Relaxed structures from a DFT study of these cases:
- AsH3 adsorbed on dried amorphous SiO2, with strained, exposed Si and 1.4 free OH per nm²
- the reaction AsH3 → AsH2* + H* (with the H going to the surface's O, opening one of the surface's Si-O bonds) on dried amorphous SiO2, with strained, exposed Si and 1.4 free OH per nm²
- the reaction AsH3 → AsH2* + H* (opening one of the surface's Si-O bonds) on dried amorphous SiO2, with strained, exposed Si and 1.4 free OH per nm²
- the reaction O-H* + AsH3 → O-AsH2* + H2 on dried amorphous SiO2, with strained, exposed Si and 1.4 free OH per nm²

They can include metastable forms and reference structures, such as a clean host or a free molecule. Learned potentials proposed many of the starting structures, and made any amorphous part.

A slab (AsH11O58Si29), relaxed in r2SCAN+rVV10 with the first 34 atoms held:
99
Lattice="12.0481 0 0 -0.1842 12.0409 0 0 0 27.5" pbc="T T F"
H 6.495 8.504 6
H 1.397 2.37 6.221
H 5.891 4.253 6.189
H 11.44 11.547 6.236
O 0.269 11.59 6.618
O 0.771 2.226 6.933
O 8.161 3.645 7.092
H 10.634 4.226 7.212
Si 6.606 3.958 7.436
Si 6.571 8.685 7.449
Si 0.771 0.764 7.654
O 7.192 10.182 7.744
H 2.94 4.14 7.884
Si 9.444 3.98 8.027
O 5.941 2.668 8.148
O 7.549 7.546 8.092
O 5.076 8.57 8.086
O 2.237 0.405 8.21
O 6.488 5.182 8.481
O 9.145 0.083 8.704
O 11.695 0.874 8.784
O 9.067 5.368 8.81
O 3.884 10.753 8.875
O 9.703 2.679 8.951
Si 7.654 6.183 8.968
Si 7.948 10.878 9.001
Si 3.326 0.06 9.347
Si 10.2 1.178 9.301
Si 4.285 9.267 9.312
O 8.806 9.659 9.647
O 2.968 8.441 9.835
O 6.863 11.426 10.101
O 5.329 9.28 10.562
O 2.308 11.819 10.685
Si 2.934 4.262 9.374
Si 5.337 2.514 9.624
O 3.025 5.857 9.557
O 4.498 1.135 9.661
O 4.299 3.673 10.018
O 1.7 3.572 10.22
O 6.664 2.73 10.519
O 7.394 6.425 10.547
Si 2.88 7.039 10.623
O 10.373 1.011 10.886
Si 9.225 9.562 11.226
O 1.469 6.777 11.371
O 10.756 9.982 11.493
Si 7.688 2.647 11.742
O 9.217 3.208 11.741
O 4.142 7.129 11.656
O 9.034 8.048 11.741
Si 7.138 11.671 11.683
Si 1.341 3.208 11.784
O 7.98 1.074 11.929
O 11.805 2.94 12.003
Si 7.766 7.076 11.977
Si 5.073 8.436 11.955
Si 10.411 2.116 12.066
O 8.209 10.52 12.083
Si 2.063 0.233 12.177
O 2.122 1.861 12.257
O 6.496 7.936 12.516
O 0.379 11.757 12.495
O 1.787 4.504 12.682
O 5.847 11.812 12.668
Si 1.29 6.052 12.815
Si 11.63 10.379 12.809
O 6.953 3.323 12.991
O 8.125 5.997 13.116
O 0.684 9.21 13.098
O 4.37 9.376 13.053
O 2.874 11.605 13.263
O 11.809 6.051 13.368
O 10.185 1.301 13.457
O 2.128 7.043 13.822
Si 3.66 10.43 14.051
O 10.655 10.571 14.093
Si 6.192 0.215 14.266
Si 1.399 8.424 14.332
O 7.621 12.009 14.538
Si 7.162 3.033 14.565
Si 9.173 0.915 14.688
Si 8.246 5.875 14.734
O 6.026 1.8 14.76
As 9.643 9.197 14.801
H 8.344 9.964 14.814
Si 11.44 6.344 14.941
O 2.556 9.486 14.881
O 4.847 11.251 14.897
O 8.552 2.379 15.057
O 9.839 5.989 15.121
O 7.348 4.55 15.185
O 0.156 7.811 15.259
O 7.612 7.15 15.523
H 6.656 7.241 15.526
H 9.957 0.377 15.793
O 0.163 5.342 15.959
H 11.77 4.515 16.161
H 9.94 9.55 16.25

A slab (H8O58Si29), relaxed in r2SCAN+rVV10 with the first 34 atoms held:
95
Lattice="12.0481 0 0 -0.1842 12.0409 0 0 0 27.5" pbc="T T F"
H 6.495 8.504 6
H 1.397 2.37 6.221
H 5.891 4.253 6.189
H 11.44 11.547 6.235
O 0.269 11.591 6.618
O 0.771 2.226 6.933
O 8.161 3.645 7.092
H 10.633 4.226 7.212
Si 6.606 3.958 7.436
Si 6.571 8.685 7.449
Si 0.771 0.764 7.654
O 7.192 10.182 7.743
H 2.94 4.14 7.884
Si 9.444 3.98 8.027
O 5.941 2.668 8.148
O 7.549 7.546 8.092
O 5.076 8.57 8.086
O 2.237 0.405 8.21
O 6.488 5.182 8.481
O 9.145 0.083 8.704
O 11.695 0.874 8.784
O 9.067 5.368 8.81
O 3.884 10.753 8.875
O 9.703 2.679 8.951
Si 7.654 6.183 8.968
Si 7.948 10.878 9
Si 3.326 0.06 9.347
Si 10.2 1.178 9.301
Si 4.285 9.267 9.312
O 8.806 9.659 9.647
O 2.968 8.441 9.835
O 6.863 11.426 10.101
O 5.329 9.28 10.562
O 2.308 11.819 10.685
Si 3.058 4.285 9.359
O 3.136 5.879 9.518
O 4.477 1.137 9.641
Si 5.375 2.462 9.632
O 4.422 3.694 10.027
O 1.831 3.62 10.201
O 7.365 6.403 10.545
O 6.687 2.398 10.58
Si 2.866 7.03 10.591
O 10.394 1.059 10.875
O 1.397 6.758 11.225
Si 9.113 9.491 11.26
O 9.152 3.203 11.589
O 10.554 10.102 11.629
O 11.816 3.175 11.744
Si 1.382 3.317 11.739
O 4.082 7.117 11.67
Si 7.049 11.573 11.705
Si 7.726 2.481 11.787
O 8.998 7.967 11.774
Si 10.49 2.293 11.925
Si 7.705 7.005 12.009
Si 5.025 8.422 11.955
O 8.146 0.881 12.149
O 7.965 10.31 12.077
Si 1.991 0.28 12.152
O 2.06 1.919 12.238
O 0.27 11.892 12.434
O 6.429 7.875 12.522
O 5.738 11.873 12.607
O 1.759 4.62 12.667
Si 1.162 6.155 12.72
Si 11.272 10.755 12.938
O 4.258 9.373 13.002
O 7.01 3.069 13.073
O 8.01 5.875 13.123
O 11.69 6.09 13.288
O 2.757 11.612 13.256
O 10.35 1.616 13.351
O 1.87 7.318 13.633
O 0.137 9.578 13.583
O 10.073 11.317 13.921
Si 9.173 0.552 13.972
Si 3.536 10.407 14.019
Si 6.178 0.042 14.265
Si 1.116 8.567 14.395
O 7.581 11.666 14.371
Si 7.334 2.695 14.63
Si 8.198 5.688 14.742
O 6.1 1.588 14.872
O 8.659 1.823 14.943
Si 11.361 6.293 14.896
O 2.399 9.527 14.857
O 4.77 11.148 14.855
O 9.763 6.026 15.077
O 7.631 4.198 15.223
O 0.016 7.735 15.323
H 6.421 6.735 15.614
O 7.376 6.805 15.57
O 0.105 5.201 15.796
H 11.754 4.334 15.893

A slab (AsH9O58Si29), relaxed in r2SCAN+rVV10 with the first 34 atoms held:
97
Lattice="12.0481 0 0 -0.1842 12.0409 0 0 0 27.5" pbc="T T F"
H 6.495 8.504 6
H 1.397 2.37 6.221
H 5.891 4.253 6.189
H 11.44 11.547 6.235
O 0.269 11.591 6.618
O 0.771 2.226 6.933
O 8.161 3.645 7.092
H 10.633 4.226 7.212
Si 6.606 3.958 7.436
Si 6.571 8.685 7.449
Si 0.771 0.764 7.654
O 7.192 10.182 7.743
H 2.94 4.14 7.884
Si 9.444 3.98 8.027
O 5.941 2.668 8.148
O 7.549 7.546 8.092
O 5.076 8.57 8.086
O 2.237 0.405 8.21
O 6.488 5.182 8.481
O 9.145 0.083 8.704
O 11.695 0.874 8.784
O 9.067 5.368 8.81
O 3.884 10.753 8.875
O 9.703 2.679 8.951
Si 7.654 6.183 8.968
Si 7.948 10.878 9
Si 3.326 0.06 9.347
Si 10.2 1.178 9.301
Si 4.285 9.267 9.312
O 8.806 9.659 9.647
O 2.968 8.441 9.835
O 6.863 11.426 10.101
O 5.329 9.28 10.562
O 2.308 11.819 10.685
Si 3.065 4.284 9.36
O 3.147 5.878 9.518
O 4.479 1.134 9.641
Si 5.379 2.457 9.633
O 4.43 3.691 10.029
O 1.838 3.619 10.2
O 7.361 6.396 10.544
O 6.693 2.376 10.58
Si 2.868 7.029 10.59
O 10.386 1.057 10.876
O 1.398 6.753 11.217
Si 9.114 9.489 11.256
O 9.15 3.2 11.592
O 10.554 10.1 11.625
O 11.816 3.175 11.731
Si 1.383 3.317 11.737
O 4.082 7.119 11.672
Si 7.046 11.569 11.706
Si 7.724 2.482 11.794
O 8.999 7.963 11.759
Si 10.492 2.293 11.924
Si 7.708 7 12.003
Si 5.024 8.422 11.958
O 7.965 10.308 12.078
Si 1.986 0.279 12.151
O 8.148 0.876 12.179
O 2.055 1.918 12.238
O 0.265 11.892 12.43
O 6.436 7.88 12.515
O 5.739 11.872 12.609
O 1.754 4.62 12.665
Si 1.158 6.155 12.714
Si 11.265 10.757 12.936
O 4.264 9.378 13.005
O 6.997 3.081 13.067
O 8.025 5.884 13.122
O 11.684 6.089 13.28
O 2.749 11.608 13.253
O 10.358 1.617 13.351
O 1.86 7.325 13.622
O 0.123 9.583 13.594
O 10.054 11.317 13.908
Si 9.159 0.56 13.95
Si 3.529 10.406 14.022
Si 6.167 0.047 14.27
Si 1.107 8.567 14.395
H 8.464 8.678 14.424
O 7.57 11.656 14.394
Si 7.321 2.71 14.627
Si 8.185 5.695 14.747
O 6.092 1.595 14.866
O 8.643 1.827 14.92
Si 11.359 6.285 14.89
O 2.39 9.527 14.855
O 4.754 11.162 14.857
O 9.764 6.017 15.079
O 7.634 4.203 15.225
O 0.009 7.731 15.321
O 7.273 6.751 15.545
As 7.434 8.564 15.547
O 0.115 5.196 15.782
H 11.78 4.32 15.865
H 8.561 8.625 16.582
